Relaxed surfaces of BiSbCu2S4 (Pmn21)

Miller indices refer to the conventional cell with roughly a = 3.8 Å, b = 6.1 Å, c = 14.4 Å. A slab's termination, or an adsorbate's site, needn't be the most stable one. Unless it was free, the lattice is the bulk crystal's, which may come from another functional.

A (001) slab (2 Bi, 4 Cu, 8 S and 2 Sb atoms), relaxed in r2SCAN+D4 with the first 8 atoms held:
16
Lattice="3.8297 0 0 0 6.1057 0 0 0 26.8091" pbc="T T F"
Bi 0 5.961 10.667
S 0 2.361 11.183
Cu 1.915 3.044 12.284
S 1.915 5.317 12.38
S 1.915 2.28 14.429
Cu 1.915 0.009 14.509
S 0 5.326 15.537
Sb 0 2.935 16.054
S 0 3.783 7.125
Cu 0 5.932 7.664
S 1.915 0.822 8.126
Sb 1.915 3.2 8.734
Bi 1.915 0.171 18.009
S 1.915 3.763 18.497
Cu 0 2.799 19.027
S 0 0.695 19.727

A (100) slab (6 Bi, 12 Cu, 24 S and 6 Sb atoms), relaxed in r2SCAN+D4 with the first 16 atoms held:
48
Lattice="6.1057 0 0 0 14.3979 0 0 0 24.0342" pbc="T T F"
Cu 3.044 2.524 11.06
S 5.317 2.621 11.06
Cu 0.009 4.749 11.06
S 2.28 4.669 11.06
Bi 0.144 8.106 11.06
S 3.744 8.622 11.06
S 0.779 12.977 11.06
Sb 3.171 13.494 11.06
Bi 5.961 0.907 12.975
S 2.361 1.423 12.975
S 5.326 5.778 12.975
Sb 2.935 6.295 12.975
Cu 3.062 9.723 12.975
S 0.789 9.819 12.975
S 3.826 11.868 12.975
Cu 6.097 11.948 12.975
S 5.389 2.534 7.071
S 3.575 8.606 7.245
S 0.614 12.967 7.245
S 2.3 4.701 7.276
Bi 5.92 7.926 7.359
Sb 2.847 13.64 7.452
Cu 3.36 2.84 7.901
Cu 0.2 4.366 7.921
Bi 5.795 0.925 8.955
Sb 2.757 6.296 9.014
S 2.345 1.265 9.078
S 5.292 5.908 9.121
S 0.694 9.754 9.069
Cu 2.991 9.732 9.159
S 3.742 11.904 9.154
Cu 6.04 11.913 9.171
Cu 3.115 2.533 14.875
Cu 0.066 4.714 14.863
S 2.364 4.705 14.881
S 0.814 13.107 14.913
S 5.411 2.555 14.966
S 3.761 8.464 14.956
Sb 3.349 13.495 15.021
Bi 0.31 8.124 15.079
Cu 2.746 10.039 16.133
Cu 5.906 11.565 16.113
Sb 3.259 6.441 16.582
Bi 0.185 0.727 16.675
S 2.531 1.407 16.789
S 5.492 5.768 16.79
S 3.806 11.9 16.758
S 0.717 9.733 16.963

A (001) slab (2 Bi, 4 Cu, 8 S and 2 Sb atoms), relaxed in r2SCAN+D4 with the first 8 atoms held:
16
Lattice="3.8297 0 0 0 6.1057 0 0 0 27.0466" pbc="T T F"
S 1.915 2.28 10.992
Cu 1.915 0.009 11.072
S 0 5.326 12.101
Sb 0 2.935 12.618
Bi 1.915 0.144 14.429
S 1.915 3.744 14.945
Cu 0 3.062 16.046
S 0 0.789 16.142
Bi 0 6.041 7.341
S 0 2.365 7.763
Cu 1.915 2.997 8.827
S 1.915 5.262 8.959
S 0 3.889 18.166
Cu 0 0.051 18.294
S 1.915 0.77 19.299
Sb 1.915 3.101 19.688

A (105) slab (10 Bi, 20 Cu, 40 S and 10 Sb atoms), relaxed in r2SCAN+D4 with the first 26 atoms held:
80
Lattice="6.1057 0 0 0 23.9576 0 0 0 24.7888" pbc="T T F"
Cu 3.062 5.843 10.383
Cu 3.044 17.822 10.383
S 0.789 5.901 10.46
S 5.317 17.88 10.46
S 3.744 3.651 10.654
S 2.361 15.63 10.654
S 0.779 9.329 11.833
S 5.326 21.308 11.833
S 3.826 7.133 12.098
S 2.28 19.111 12.098
Cu 6.097 7.181 12.162
Sb 3.171 9.64 12.246
Cu 0.009 19.159 12.162
Sb 2.935 21.619 12.246
Bi 0.144 0.28 12.543
Bi 5.961 12.259 12.543
Cu 3.062 2.782 12.685
Cu 3.044 14.761 12.685
S 0.789 2.84 12.762
S 5.317 14.819 12.762
S 3.744 0.59 12.956
S 2.361 12.569 12.956
S 0.779 6.268 14.135
S 5.326 18.247 14.135
S 3.826 4.072 14.399
S 2.28 16.05 14.399
S 5.358 3.414 7.22
S 0.748 15.393 7.22
S 2.351 1.239 7.625
S 3.755 13.218 7.625
Bi 0.207 6.605 7.918
S 0.692 9.049 7.892
Bi 5.899 18.584 7.918
S 5.414 21.028 7.892
Cu 0.165 1.535 8.003
Sb 3.14 3.711 8.022
Cu 5.941 13.513 8.003
Sb 2.965 15.689 8.022
S 3.778 6.618 8.324
S 2.328 18.597 8.324
Cu 2.725 8.542 8.547
Cu 3.381 20.521 8.547
S 5.332 0.28 9.585
S 0.773 12.259 9.585
S 3.837 10.047 9.754
Cu 0.007 10.053 9.788
S 2.268 22.026 9.754
Cu 6.099 22.032 9.788
Sb 2.911 0.523 9.953
Sb 3.195 12.502 9.953
Bi 0.203 3.355 10.245
Bi 5.903 15.334 10.245
Cu 0.002 4.056 14.516
Cu 6.104 16.035 14.516
Sb 3.225 6.561 14.558
Sb 2.881 18.54 14.558
Bi 5.974 9.314 14.873
Bi 0.131 21.293 14.873
Cu 3.076 11.849 15
Cu 3.03 23.828 15
S 2.408 9.624 15.149
S 5.335 11.856 15.087
S 3.697 21.603 15.149
S 0.771 23.835 15.087
Cu 5.799 1.432 16.248
Cu 0.307 13.411 16.248
S 0.816 3.291 16.534
S 5.29 15.27 16.534
Cu 3.313 8.346 16.727
Cu 2.793 20.325 16.727
S 3.743 0.951 16.834
Sb 3.265 3.284 16.849
S 2.363 12.93 16.834
Sb 2.84 15.262 16.849
Bi 0.101 6.16 16.906
Bi 6.005 18.139 16.906
S 5.446 8.704 17.324
S 0.66 20.682 17.324
S 2.454 6.482 17.585
S 3.652 18.461 17.585

A (103) slab (8 Bi, 16 Cu, 32 S and 8 Sb atoms), relaxed in r2SCAN+D4 with the first 32 atoms held:
64
Lattice="6.1057 0 0 0 18.4201 0 0 0 24.8283" pbc="T T F"
Cu 3.062 5.211 10.223
Cu 3.044 14.421 10.223
S 0.789 5.287 10.284
S 5.317 14.497 10.284
Bi 0.144 2.753 10.712
Bi 5.961 11.963 10.712
S 0.779 8.949 10.756
S 5.326 18.159 10.756
S 3.744 3.156 11.033
S 2.361 12.366 11.033
Sb 2.935 0.143 11.078
Sb 3.171 9.353 11.078
S 3.826 6.888 11.561
Cu 6.097 6.951 11.611
S 2.28 16.098 11.561
Cu 0.009 16.161 11.611
Cu 3.062 2.823 13.217
Cu 3.044 12.033 13.217
S 0.789 2.898 13.277
S 5.317 12.108 13.277
Bi 0.144 0.364 13.705
S 0.779 6.56 13.75
Bi 5.961 9.574 13.705
S 5.326 15.77 13.75
S 3.744 0.768 14.027
S 2.361 9.978 14.027
Sb 3.171 6.964 14.072
Sb 2.935 16.174 14.072
S 3.826 4.499 14.555
Cu 6.097 4.562 14.605
S 2.28 13.709 14.555
Cu 0.009 13.772 14.605
S 0.688 7.85 7.117
S 5.418 17.06 7.117
Bi 0.219 5.468 7.666
Bi 5.887 14.678 7.666
S 5.422 2.257 7.87
Cu 2.735 7.572 7.88
S 0.684 11.467 7.87
Cu 3.37 16.782 7.88
S 3.776 5.61 8.048
S 2.33 14.82 8.048
Sb 3.188 2.799 8.403
Sb 2.918 12.009 8.403
Cu 0.024 0.166 8.625
Cu 6.082 9.376 8.625
S 2.307 0.179 8.653
S 3.799 9.389 8.653
S 0.743 0.364 16.248
Cu 3.012 0.396 16.177
Cu 3.093 9.606 16.177
S 5.363 9.574 16.248
Bi 0.114 6.957 16.518
Bi 5.992 16.167 16.518
S 0.804 4.126 16.761
S 5.301 13.336 16.761
Cu 5.816 2.216 16.927
S 2.488 7.5 16.868
Cu 0.29 11.426 16.927
S 3.617 16.71 16.868
Sb 3.251 4.257 17.095
Sb 2.855 13.467 17.095
S 3.737 1.985 17.602
S 2.369 11.195 17.602
